Relaxed structures from a DFT study of B on S's site in free-standing monolayer 1T-HfS2

They can include metastable forms and reference structures, such as a clean host or a free molecule. Learned potentials proposed many of the starting structures, and made any amorphous part.

A slab (BHf36S71, charge +2, net moment 1 μB), relaxed in r2SCAN+rVV10:
108
Lattice="21.7999 0 0 -10.8999 18.8793 0 0 0 19" pbc="T T F"
S 19.768 0.926 7.832
S 16.256 1.042 8.03
S 18.126 4.193 7.953
S 7.213 16.705 8.03
S 10.876 16.75 7.953
S 12.675 1.058 8.111
S 1.751 1.285 8.095
S 0.171 4.02 8.095
S 14.509 4.2 8.093
S -1.751 7.277 8.117
S 12.711 7.342 8.149
S 16.363 7.317 8.1
S -3.636 10.468 8.083
S 0.015 10.456 8.101
S 10.896 10.485 8.149
S 14.526 10.485 8.111
S -5.47 13.644 8.082
S -1.829 13.629 8.085
S 1.808 13.614 8.099
S 5.436 13.596 8.111
S 9.073 13.613 8.093
S 12.7 13.66 8.099
S -3.654 16.812 8.1
S -0.023 16.786 8.098
S 3.594 16.76 8.079
S -7.291 16.873 8.116
S 5.41 1.113 8.211
S 9.064 1.085 8.151
S 7.285 4.228 8.234
S 10.891 4.213 8.169
S 1.851 7.277 8.212
S 5.486 7.343 8.234
S 9.085 7.344 8.213
S 3.654 10.455 8.152
S 7.276 10.474 8.17
S 3.729 4.252 8.251
B 0.353 2.302 8.888
Hf 19.845 3.058 9.257
Hf 10.754 18.805 9.258
Hf 7.182 18.831 9.391
Hf 16.295 3.12 9.481
Hf 18.171 6.268 9.525
Hf -1.833 9.441 9.505
Hf 16.345 9.43 9.534
Hf -3.643 12.582 9.516
Hf -0.015 12.582 9.524
Hf 14.522 12.588 9.534
Hf -5.458 15.721 9.504
Hf -1.829 15.724 9.523
Hf 1.789 15.718 9.527
Hf 5.406 15.715 9.513
Hf 9.032 15.7 9.481
Hf 12.696 15.749 9.523
Hf 3.595 18.852 9.513
Hf 12.713 3.141 9.57
Hf 9.137 3.156 9.637
Hf -0.001 6.337 9.645
Hf 10.931 6.309 9.628
Hf 14.543 6.291 9.556
Hf 12.726 9.446 9.576
Hf 1.824 9.464 9.556
Hf 5.484 9.483 9.638
Hf 9.111 9.459 9.628
Hf 3.618 12.592 9.555
Hf 7.26 12.588 9.57
Hf 10.902 12.596 9.556
Hf -7.233 18.858 9.642
Hf -3.61 18.875 9.556
Hf -0.004 18.865 9.554
Hf 5.595 3.17 9.706
Hf 7.327 6.328 9.707
Hf 3.728 6.409 9.707
Hf 2.178 3.356 9.832
S 18.229 2.061 10.84
S 9.082 17.904 10.84
S -1.801 5.038 10.863
S 16.385 5.192 10.944
S -3.616 8.345 10.948
S -7.299 14.723 10.947
S 10.872 14.742 10.944
S 5.434 17.822 10.923
S -9.255 17.949 10.863
S 10.933 2.072 11.03
S 14.564 2.077 10.964
S 12.759 5.231 11.018
S -0.024 8.376 11.008
S 10.935 8.412 11.049
S 14.56 8.384 10.991
S -5.453 11.537 10.956
S -1.834 11.513 10.951
S 1.787 11.534 10.988
S 5.444 11.58 11.03
S 9.093 11.582 11.018
S 12.724 11.566 10.99
S -3.664 14.683 10.95
S -0.028 14.669 10.963
S 3.607 14.682 10.975
S 7.263 14.723 10.964
S -5.476 17.819 11.006
S -1.836 17.809 10.987
S 1.801 17.811 10.975
S 7.323 2.059 11.086
S 9.135 5.242 11.092
S 5.491 5.269 11.135
S 7.29 8.438 11.092
S 3.627 8.461 11.087
S 3.708 2.059 11.167
S 1.819 5.329 11.168

A slab (BHf36S71, charge +2, net moment 1 μB), relaxed in r2SCAN+rVV10:
108
Lattice="21.7999 0 0 -10.8999 18.8793 0 0 0 19" pbc="T T F"
S -0.164 4.27 7.825
S 3.842 4.323 7.826
S 17.985 4.265 8.043
S 1.835 7.408 8.008
S 1.891 0.99 8.088
S 5.466 0.989 8.117
S -1.919 7.398 8.069
S 5.528 7.386 8.134
S -0.013 10.527 8.117
S -7.245 16.676 8.149
S 20.088 1.048 8.225
S 9.111 1.057 8.217
S 16.354 1.062 8.232
S 7.319 4.198 8.167
S 16.288 7.349 8.225
S -3.68 10.494 8.186
S 3.679 10.525 8.151
S 7.309 10.498 8.24
S -5.457 13.594 8.212
S -1.819 13.637 8.186
S 12.717 13.559 8.245
S 1.84 13.659 8.187
S 5.491 13.652 8.228
S 10.934 16.709 8.193
S -3.619 16.752 8.185
S 0.022 16.791 8.212
S 3.661 16.794 8.226
S 7.31 16.789 8.24
S 12.726 1.066 8.255
S 10.894 4.2 8.279
S 14.496 4.205 8.267
S 9.098 7.336 8.271
S 12.693 7.334 8.297
S 10.899 10.464 8.291
S 14.507 10.459 8.262
S 9.107 13.627 8.263
Hf 1.859 3.484 8.897
Hf 19.755 3.295 9.265
Hf 5.475 3.146 9.433
Hf -0.04 6.395 9.368
Hf 3.671 6.391 9.458
Hf 1.82 9.486 9.505
Hf -7.169 18.717 9.533
Hf 18.174 0.012 9.638
Hf 18.111 6.379 9.62
Hf -1.823 9.482 9.552
Hf 5.468 9.471 9.62
Hf -3.62 12.576 9.638
Hf 0.013 12.605 9.598
Hf 3.646 12.606 9.624
Hf -5.407 15.666 9.634
Hf -1.794 15.723 9.627
Hf 1.831 15.734 9.65
Hf 12.735 15.67 9.647
Hf 10.91 18.724 9.605
Hf -3.598 18.851 9.594
Hf 9.079 3.13 9.692
Hf 12.684 3.145 9.716
Hf 16.265 3.144 9.692
Hf 7.274 6.3 9.663
Hf 10.888 6.287 9.742
Hf 14.505 6.299 9.726
Hf 9.089 9.433 9.728
Hf 12.708 9.426 9.741
Hf 16.324 9.46 9.679
Hf 7.275 12.58 9.691
Hf 10.911 12.557 9.725
Hf 14.534 12.565 9.696
Hf 5.463 15.741 9.663
Hf 9.08 15.683 9.698
Hf 0.012 18.867 9.665
Hf 3.635 18.868 9.667
B 1.688 1.455 10
S 1.767 5.136 10.692
S 3.284 2.1 10.788
S -1.749 5.179 10.843
S 5.336 5.173 10.937
S 0.015 8.341 10.918
S 7.148 2.101 11.006
S 18.283 2.198 10.964
S 3.593 8.355 10.969
S -1.787 11.515 11.04
S 1.819 11.506 11.016
S -5.434 17.82 11.046
S 10.873 2.077 11.131
S 14.545 2.088 11.136
S 9.026 5.223 11.13
S 16.39 5.254 11.093
S -3.585 8.39 11.058
S 7.216 8.367 11.103
S -5.416 11.528 11.112
S 5.434 11.527 11.086
S 9.071 11.531 11.15
S -7.229 14.67 11.095
S -3.607 14.67 11.078
S 0.012 14.67 11.067
S 3.648 14.683 11.085
S 7.276 14.695 11.126
S 10.922 14.685 11.122
S -9.012 17.756 11.053
S -1.83 17.822 11.072
S 1.83 17.823 11.102
S 5.497 17.858 11.095
S 9.137 17.88 11.097
S 12.709 5.231 11.167
S 10.884 8.38 11.175
S 14.552 8.39 11.154
S 12.73 11.533 11.16

A slab (BHf36S71, net moment 1 μB), relaxed in r2SCAN+rVV10:
108
Lattice="21.7999 0 0 -10.8999 18.8793 0 0 0 19" pbc="T T F"
S 19.738 0.906 7.787
S 18.143 4.181 7.905
S 10.874 16.768 7.906
S 16.245 1.032 7.992
S 14.51 4.192 8.04
S 16.369 7.321 8.043
S 14.535 10.491 8.048
S 9.068 13.617 8.042
S 12.707 13.662 8.045
S 7.2 16.7 7.994
S 12.67 1.049 8.081
S 9.059 1.074 8.133
S 10.89 4.204 8.114
S -1.734 7.281 8.089
S 12.713 7.339 8.081
S -3.619 10.474 8.055
S 0.023 10.456 8.09
S 3.643 10.456 8.135
S 7.269 10.477 8.117
S 10.895 10.488 8.083
S -1.823 13.632 8.077
S 1.803 13.611 8.089
S 5.427 13.596 8.083
S -5.456 13.656 8.057
S -3.652 16.818 8.09
S -0.028 16.782 8.088
S 3.587 16.754 8.055
S -7.278 16.883 8.089
S 5.418 1.12 8.2
S 1.787 1.305 8.174
S 0.208 4.041 8.175
S 7.277 4.225 8.207
S 1.861 7.279 8.202
S 5.48 7.338 8.208
S 9.084 7.344 8.155
S 3.708 4.239 8.254
B 0.394 2.326 9.094
Hf 19.899 3.021 9.214
Hf 10.749 18.871 9.216
Hf 16.319 3.122 9.43
Hf 9.046 15.719 9.432
Hf 7.187 18.834 9.368
Hf 12.714 3.143 9.524
Hf -3.605 6.247 9.468
Hf 14.552 6.288 9.486
Hf -1.82 9.416 9.498
Hf 12.729 9.447 9.505
Hf 16.356 9.425 9.477
Hf -7.276 12.601 9.481
Hf -3.646 12.581 9.495
Hf -0.016 12.571 9.522
Hf 3.617 12.58 9.541
Hf 7.263 12.587 9.526
Hf 10.904 12.604 9.489
Hf -5.475 15.745 9.5
Hf -1.841 15.729 9.521
Hf 1.786 15.717 9.517
Hf 5.412 15.713 9.49
Hf 12.687 15.778 9.464
Hf -0.014 18.869 9.538
Hf 3.597 18.858 9.487
Hf 3.617 0.025 9.619
Hf 7.261 0.008 9.563
Hf 9.12 3.154 9.599
Hf 0.013 6.273 9.624
Hf 10.928 6.305 9.565
Hf 1.821 9.434 9.563
Hf 5.475 9.47 9.601
Hf 9.108 9.457 9.567
Hf 5.563 3.182 9.7
Hf 7.319 6.323 9.657
Hf 3.72 6.375 9.702
Hf 2.179 3.357 9.936
S 18.229 2.057 10.802
S -1.829 5.045 10.84
S -9.262 17.92 10.839
S 9.078 17.907 10.803
S 14.568 2.086 10.926
S 16.378 5.194 10.888
S -3.629 8.335 10.914
S 14.556 8.383 10.927
S -5.462 11.53 10.915
S -1.839 11.51 10.938
S 12.721 11.561 10.928
S -7.315 14.717 10.915
S -3.668 14.679 10.939
S 7.274 14.721 10.929
S 10.871 14.734 10.89
S 5.429 17.82 10.898
S 10.94 2.082 10.995
S 12.764 5.24 10.961
S 9.146 5.25 11.045
S -0.024 8.371 10.993
S 7.303 8.442 11.046
S 10.941 8.414 10.99
S 1.794 11.536 10.98
S 5.456 11.58 10.997
S 9.103 11.581 10.963
S -0.027 14.669 10.96
S 3.611 14.68 10.957
S -5.482 17.822 10.992
S -1.829 17.813 10.98
S 1.802 17.815 10.956
S 7.338 2.072 11.08
S 5.522 5.286 11.131
S 3.646 8.466 11.08
S 3.773 2.033 11.212
S 1.83 5.398 11.213

A slab (BHf36S71, net moment 1 μB), relaxed in r2SCAN+rVV10:
108
Lattice="21.7999 0 0 -10.8999 18.8793 0 0 0 19" pbc="T T F"
S 1.992 1.016 7.945
S 19.806 1.014 7.944
S 5.536 1.052 8.049
S 16.263 1.051 8.049
S 3.805 4.279 7.974
S 17.994 4.28 7.973
S 9.112 1.049 8.082
S 12.687 1.049 8.082
S 7.342 4.236 8.067
S 10.9 4.228 8.088
S 14.457 4.235 8.067
S 5.479 7.371 8.121
S 9.097 7.382 8.116
S 12.702 7.382 8.117
S 16.32 7.37 8.121
S -3.622 10.457 8.143
S 3.622 10.457 8.143
S 7.268 10.514 8.135
S 10.9 10.528 8.124
S 14.532 10.514 8.135
S -5.436 13.615 8.127
S -1.81 13.593 8.134
S 1.809 13.593 8.134
S 5.436 13.616 8.127
S 9.082 13.674 8.114
S 12.717 13.675 8.114
S -7.228 16.746 8.066
S -3.612 16.745 8.097
S 0 16.747 8.104
S 3.611 16.745 8.097
S 7.228 16.745 8.067
S 10.9 16.881 8.053
S -1.762 7.263 8.181
S 1.762 7.263 8.181
S 0 10.436 8.153
S 0 3.947 8.347
Hf 0 0.271 9.402
Hf 2.19 3.083 9.415
Hf 19.608 3.081 9.412
Hf -7.216 18.846 9.449
Hf 7.214 18.845 9.449
Hf 5.596 3.149 9.477
Hf 9.124 3.149 9.526
Hf 12.674 3.149 9.526
Hf 16.202 3.15 9.477
Hf 3.666 6.281 9.544
Hf 18.135 6.28 9.544
Hf 10.899 12.647 9.544
Hf -9.114 15.825 9.504
Hf 9.113 15.827 9.505
Hf -3.6 18.849 9.501
Hf 3.6 18.849 9.501
Hf 0 18.853 9.522
Hf 7.293 6.326 9.555
Hf 10.9 6.327 9.557
Hf 14.506 6.326 9.555
Hf -1.825 9.392 9.579
Hf 1.824 9.392 9.579
Hf 5.461 9.446 9.576
Hf 16.339 9.445 9.576
Hf 9.09 9.481 9.562
Hf 12.709 9.481 9.562
Hf 0 12.543 9.583
Hf -7.278 12.622 9.568
Hf -3.634 12.566 9.577
Hf 3.633 12.566 9.578
Hf 7.278 12.622 9.568
Hf -5.443 15.719 9.557
Hf -1.81 15.701 9.551
Hf 1.809 15.701 9.551
Hf 5.441 15.718 9.557
B -0.001 2.615 9.744
Hf 0 6.217 9.73
S -5.419 17.832 10.947
S 5.418 17.832 10.948
S -9.121 17.973 10.877
S 9.12 17.972 10.878
S 3.768 2.051 10.951
S 7.312 2.085 10.954
S 10.9 2.084 10.973
S 14.487 2.085 10.954
S 18.031 2.051 10.95
S -1.915 5.127 10.976
S 1.915 5.128 10.978
S 5.501 5.219 10.96
S 9.1 5.243 10.979
S 12.7 5.243 10.979
S 16.299 5.218 10.96
S -3.654 8.364 11.004
S 3.654 8.364 11.004
S 7.287 8.402 11.005
S 10.9 8.415 10.999
S 14.513 8.402 11.005
S -5.464 11.547 11.008
S -1.818 11.495 11.014
S 1.817 11.496 11.014
S 5.464 11.548 11.008
S 9.096 11.578 10.997
S 12.703 11.578 10.997
S -7.293 14.737 10.973
S -3.626 14.67 10.998
S 0 14.659 10.999
S 3.625 14.67 10.998
S 7.293 14.737 10.973
S 10.9 14.767 10.96
S -1.806 17.817 10.97
S 1.805 17.816 10.97
S 0 8.338 11.056

A slab (BHf36S71, net moment 3 μB), relaxed in r2SCAN+rVV10:
108
Lattice="21.7999 0 0 -10.8999 18.8793 0 0 0 19" pbc="T T F"
S 1.85 1.028 8.008
S 19.952 1.028 8.006
S 0.002 4.231 8.004
S 18.148 4.206 8.046
S 9.085 1.05 8.112
S 12.713 1.049 8.109
S 16.336 1.05 8.084
S 5.464 1.051 8.09
S 3.654 4.207 8.053
S 7.268 4.199 8.107
S 10.899 4.198 8.112
S 14.531 4.197 8.1
S 5.453 7.344 8.109
S 9.083 7.346 8.119
S 12.714 7.345 8.114
S 16.347 7.345 8.101
S -1.825 7.353 8.08
S 1.828 7.353 8.084
S -3.637 10.493 8.11
S 0.002 10.494 8.106
S 3.639 10.492 8.115
S 7.268 10.49 8.123
S 10.898 10.49 8.123
S 14.53 10.491 8.117
S -5.452 13.632 8.117
S -1.817 13.636 8.118
S 1.818 13.635 8.119
S 5.452 13.631 8.119
S 9.084 13.632 8.117
S 12.715 13.633 8.117
S -7.263 16.766 8.094
S -3.631 16.779 8.113
S 0 16.78 8.118
S 3.631 16.777 8.11
S 7.264 16.765 8.092
S 10.9 16.757 8.061
Hf 0.001 0.018 9.421
Hf -1.804 3.139 9.415
Hf 1.803 3.139 9.417
Hf 3.63 0.002 9.505
Hf 7.265 0 9.544
Hf 14.536 0 9.539
Hf 18.171 0.004 9.501
Hf 5.439 3.142 9.531
Hf 9.08 3.147 9.547
Hf 12.719 3.147 9.544
Hf 16.358 3.144 9.524
Hf -3.624 6.287 9.523
Hf 0.001 6.289 9.495
Hf 3.626 6.287 9.531
Hf 7.263 6.291 9.549
Hf 14.537 6.292 9.541
Hf -5.449 9.438 9.546
Hf -1.816 9.438 9.535
Hf 1.816 9.438 9.539
Hf -9.086 15.744 9.539
Hf -5.452 15.735 9.548
Hf 5.452 15.735 9.546
Hf 9.085 15.746 9.54
Hf 10.9 0.001 9.551
Hf 10.9 6.293 9.552
Hf 5.449 9.438 9.554
Hf 9.083 9.44 9.56
Hf 12.717 9.441 9.556
Hf -7.268 12.589 9.557
Hf -3.634 12.586 9.554
Hf 0 12.586 9.553
Hf 3.635 12.586 9.557
Hf 7.269 12.59 9.559
Hf 10.899 12.591 9.558
Hf -1.817 15.733 9.555
Hf 1.818 15.733 9.554
B -0.001 2.1 10.638
S 3.582 2.106 10.926
S 18.217 2.107 10.92
S -1.798 5.198 10.918
S 1.795 5.198 10.922
S -9.115 17.874 10.929
S 9.113 17.875 10.928
S 7.253 2.101 10.977
S 10.902 2.101 10.984
S 14.549 2.101 10.971
S 5.435 5.236 10.972
S 9.08 5.243 10.986
S 12.723 5.243 10.982
S 16.365 5.236 10.963
S -3.626 8.376 10.97
S -0.001 8.37 10.959
S 3.625 8.376 10.977
S 7.263 8.386 10.991
S 10.901 8.389 10.993
S 14.539 8.385 10.984
S -5.45 11.533 10.988
S -1.816 11.529 10.984
S 1.816 11.53 10.986
S 5.45 11.535 10.993
S 9.084 11.541 10.996
S 12.717 11.539 10.994
S -7.274 14.696 10.984
S -3.637 14.685 10.989
S 0.001 14.683 10.991
S 3.638 14.687 10.989
S 7.274 14.697 10.985
S 10.9 14.702 10.981
S -5.466 17.842 10.968
S -1.82 17.835 10.986
S 1.822 17.835 10.985
S 5.466 17.843 10.965

A slab (BHf36S71, net moment 1 μB), relaxed in r2SCAN+rVV10:
108
Lattice="21.7999 0 0 -10.8999 18.8793 0 0 0 19" pbc="T T F"
S 1.846 1.03 8.001
S 19.965 1.03 7.995
S 0.007 4.221 7.993
S 18.115 4.226 8.024
S 16.335 1.05 8.074
S 5.465 1.051 8.093
S 9.087 1.052 8.117
S 12.711 1.052 8.111
S 3.668 4.209 8.063
S 7.273 4.199 8.12
S 10.897 4.2 8.125
S 14.517 4.203 8.102
S 1.833 7.35 8.088
S 5.455 7.342 8.122
S 9.083 7.344 8.134
S 12.708 7.347 8.127
S -1.826 7.355 8.075
S 16.335 7.352 8.103
S -3.639 10.492 8.112
S 0.003 10.493 8.107
S 3.641 10.489 8.12
S 7.269 10.487 8.132
S 10.898 10.488 8.134
S 14.527 10.49 8.126
S -5.451 13.629 8.119
S -1.816 13.634 8.118
S 1.82 13.633 8.119
S 5.453 13.628 8.12
S 9.085 13.631 8.124
S 12.716 13.628 8.122
S 10.905 16.746 8.067
S -7.261 16.767 8.094
S -3.629 16.779 8.112
S 0.001 16.782 8.116
S 3.632 16.776 8.106
S 7.269 16.763 8.089
Hf 0.011 0.015 9.42
Hf 1.813 3.137 9.411
Hf 19.968 3.155 9.382
Hf 3.635 -0.001 9.51
Hf 7.268 -0.002 9.546
Hf 14.537 0.001 9.533
Hf 18.172 0.007 9.489
Hf 5.441 3.136 9.542
Hf 16.35 3.148 9.51
Hf -3.632 6.291 9.513
Hf 0.001 6.288 9.488
Hf 3.63 6.286 9.545
Hf -1.817 9.437 9.534
Hf 1.815 9.437 9.541
Hf -9.083 15.743 9.542
Hf -5.45 15.732 9.546
Hf 5.453 15.736 9.542
Hf 9.087 15.747 9.548
Hf 10.902 0 9.553
Hf 9.08 3.146 9.559
Hf 12.716 3.147 9.553
Hf 7.265 6.289 9.563
Hf 10.899 6.293 9.569
Hf 14.532 6.294 9.55
Hf -5.451 9.44 9.553
Hf 5.45 9.438 9.564
Hf 9.083 9.44 9.573
Hf 12.715 9.442 9.568
Hf -7.268 12.59 9.563
Hf -3.633 12.585 9.556
Hf 0.001 12.585 9.553
Hf 3.635 12.586 9.559
Hf 7.27 12.59 9.564
Hf 10.9 12.591 9.565
Hf -1.815 15.732 9.553
Hf 1.819 15.733 9.551
B -0.016 2.111 10.565
S 3.589 2.1 10.928
S 18.214 2.109 10.904
S -1.803 5.197 10.903
S 1.786 5.191 10.922
S -9.107 17.869 10.931
S 9.113 17.884 10.925
S 7.256 2.094 10.986
S 10.903 2.096 10.992
S 14.553 2.099 10.969
S 5.434 5.234 10.985
S 9.079 5.24 11.002
S 12.723 5.241 10.995
S 16.365 5.234 10.961
S -3.626 8.374 10.97
S -0.003 8.365 10.957
S 3.622 8.377 10.985
S 7.262 8.388 11.004
S 10.901 8.39 11.007
S 14.539 8.386 10.995
S -5.447 11.535 10.994
S -1.815 11.527 10.984
S 1.815 11.529 10.988
S 5.448 11.538 10.999
S 9.083 11.543 11.005
S 12.718 11.542 11.003
S -7.269 14.695 10.987
S -3.634 14.686 10.988
S 0.002 14.684 10.989
S 3.639 14.69 10.987
S 7.272 14.7 10.987
S 10.902 14.702 10.987
S -5.464 17.839 10.97
S -1.819 17.831 10.987
S 1.826 17.834 10.982
S 5.47 17.846 10.956

A slab (BHf36S71, charge +1), relaxed in r2SCAN+rVV10:
108
Lattice="21.7999 0 0 -10.8999 18.8793 0 0 0 19" pbc="T T F"
S 19.735 0.907 7.778
S 18.136 4.186 7.907
S 10.876 16.761 7.908
S 16.246 1.035 7.995
S 14.509 4.192 8.043
S 16.367 7.321 8.045
S 9.067 13.618 8.044
S 12.705 13.662 8.045
S 7.202 16.699 7.996
S 12.671 1.05 8.083
S 9.059 1.076 8.137
S 10.889 4.206 8.128
S -1.734 7.281 8.093
S 12.708 7.34 8.088
S -3.621 10.473 8.056
S 0.022 10.456 8.094
S 3.644 10.455 8.138
S 7.269 10.476 8.129
S 10.893 10.484 8.089
S 14.532 10.489 8.057
S -1.822 13.633 8.074
S 1.804 13.613 8.088
S 5.427 13.597 8.084
S -5.458 13.655 8.056
S -3.651 16.818 8.093
S -0.026 16.783 8.088
S 3.588 16.756 8.059
S -7.279 16.885 8.093
S 5.415 1.119 8.204
S 1.789 1.309 8.174
S 0.211 4.042 8.175
S 7.275 4.224 8.215
S 1.859 7.278 8.205
S 5.477 7.337 8.216
S 9.078 7.341 8.166
S 3.696 4.233 8.283
B 0.395 2.327 9.08
Hf 19.897 3.024 9.198
Hf 10.75 18.868 9.199
Hf 16.318 3.119 9.431
Hf 9.042 15.721 9.432
Hf 7.189 18.835 9.363
Hf 12.718 3.14 9.527
Hf 18.189 6.25 9.467
Hf 14.552 6.288 9.49
Hf -1.822 9.421 9.496
Hf 12.73 9.448 9.512
Hf 16.353 9.427 9.481
Hf -3.645 12.581 9.492
Hf -0.016 12.574 9.519
Hf 3.616 12.585 9.539
Hf 7.261 12.592 9.528
Hf 10.904 12.606 9.491
Hf 14.523 12.597 9.482
Hf -5.47 15.74 9.496
Hf -1.836 15.726 9.519
Hf 1.787 15.717 9.517
Hf 5.41 15.716 9.49
Hf 12.688 15.775 9.467
Hf -0.01 18.867 9.538
Hf 3.598 18.855 9.489
Hf 3.621 0.018 9.625
Hf 7.267 0.001 9.562
Hf 9.127 3.152 9.604
Hf 0.009 6.276 9.626
Hf 10.932 6.307 9.572
Hf 1.817 9.441 9.562
Hf 5.476 9.477 9.605
Hf 9.11 9.462 9.573
Hf 5.569 3.179 9.701
Hf 7.325 6.327 9.674
Hf 3.72 6.381 9.701
Hf 2.168 3.35 9.965
S 18.235 2.062 10.796
S -1.833 5.039 10.834
S -9.27 17.921 10.835
S 9.085 17.91 10.797
S 14.569 2.086 10.923
S 16.378 5.195 10.889
S -3.63 8.335 10.906
S 14.557 8.382 10.93
S -5.463 11.531 10.915
S -1.84 11.511 10.935
S 12.72 11.563 10.93
S -7.314 14.717 10.907
S -3.668 14.679 10.935
S 7.274 14.723 10.924
S 10.871 14.735 10.89
S 5.431 17.821 10.897
S 10.94 2.082 10.999
S 12.763 5.239 10.964
S -0.026 8.372 10.992
S 10.94 8.415 10.99
S 1.792 11.537 10.979
S 5.455 11.581 11
S 9.101 11.582 10.965
S -0.027 14.67 10.955
S 3.611 14.681 10.957
S -5.48 17.819 10.992
S -1.83 17.811 10.978
S 1.802 17.815 10.957
S 7.337 2.069 11.07
S 9.145 5.25 11.052
S 5.508 5.279 11.13
S 7.302 8.443 11.053
S 3.643 8.468 11.071
S 3.773 2.029 11.222
S 1.826 5.402 11.222

A slab (BHf36S71, net moment 1 μB), relaxed in HSE06:
108
Lattice="21.8967 0 0 -10.9484 18.9631 0 0 0 19" pbc="T T F"
S 19.814 0.904 7.787
S 18.221 4.197 7.905
S 10.92 16.843 7.906
S 16.317 1.034 8.008
S 16.442 7.353 8.048
S 12.764 13.723 8.048
S 7.23 16.775 8.008
S 9.102 1.079 8.144
S 12.729 1.052 8.097
S 10.94 4.222 8.126
S 14.575 4.209 8.05
S -1.737 7.312 8.093
S 12.771 7.371 8.089
S -3.632 10.521 8.063
S 0.025 10.503 8.1
S 3.66 10.504 8.144
S 7.301 10.525 8.126
S 10.944 10.536 8.09
S 14.601 10.537 8.056
S -5.478 13.717 8.063
S -1.828 13.694 8.089
S 1.813 13.674 8.104
S 5.451 13.658 8.097
S 9.108 13.68 8.051
S 3.604 16.83 8.075
S -3.665 16.894 8.1
S -0.025 16.857 8.104
S -7.31 16.963 8.093
S 5.443 1.126 8.206
S 1.795 1.32 8.169
S 0.215 4.053 8.169
S 7.312 4.245 8.216
S 1.871 7.312 8.206
S 5.507 7.37 8.216
S 9.126 7.376 8.164
S 3.724 4.257 8.257
B 0.4 2.338 9.079
Hf 21.745 0.003 9.202
Hf 19.997 3.029 9.201
Hf 16.396 3.134 9.434
Hf 9.088 15.794 9.435
Hf 7.221 18.918 9.381
Hf 12.771 3.158 9.533
Hf -3.619 6.27 9.459
Hf 14.619 6.316 9.489
Hf -5.464 9.466 9.48
Hf -1.825 9.453 9.5
Hf 12.788 9.49 9.507
Hf -3.66 12.637 9.5
Hf -0.015 12.623 9.531
Hf 7.296 12.643 9.533
Hf -7.307 12.659 9.481
Hf 10.954 12.663 9.49
Hf -5.5 15.818 9.5
Hf -1.85 15.8 9.531
Hf 1.794 15.786 9.531
Hf 5.437 15.782 9.504
Hf -9.154 15.854 9.46
Hf 3.612 18.942 9.503
Hf 3.633 0.03 9.626
Hf 7.291 0.013 9.567
Hf 9.158 3.168 9.606
Hf 0.018 6.293 9.627
Hf 10.977 6.334 9.569
Hf 1.833 9.469 9.567
Hf 5.498 9.508 9.606
Hf 9.149 9.5 9.57
Hf 3.634 12.634 9.551
Hf -0.016 18.954 9.55
Hf 5.583 3.2 9.702
Hf 3.739 6.396 9.702
Hf 7.351 6.351 9.664
Hf 2.183 3.367 9.94
S 18.319 2.072 10.799
S -1.833 5.061 10.828
S -9.307 18.005 10.829
S 9.129 17.991 10.8
S 14.636 2.1 10.932
S 16.456 5.219 10.886
S -3.643 8.368 10.909
S 14.623 8.421 10.925
S -5.486 11.582 10.913
S -1.848 11.558 10.94
S 12.779 11.614 10.925
S -3.687 14.745 10.94
S -7.348 14.785 10.91
S 7.311 14.787 10.932
S 10.924 14.803 10.887
S 5.454 17.898 10.908
S 10.988 2.094 11
S 9.189 5.274 11.047
S 12.823 5.265 10.963
S -0.022 8.403 10.991
S 7.337 8.481 11.047
S 10.991 8.453 10.988
S 1.803 11.583 10.983
S 5.482 11.63 11
S 9.146 11.633 10.963
S -0.029 14.733 10.965
S 3.628 14.743 10.966
S -5.508 17.903 10.991
S -1.84 17.894 10.983
S 1.809 17.894 10.966
S 7.369 2.084 11.082
S 5.548 5.311 11.134
S 3.664 8.5 11.081
S 3.791 2.041 11.213
S 1.838 5.423 11.213
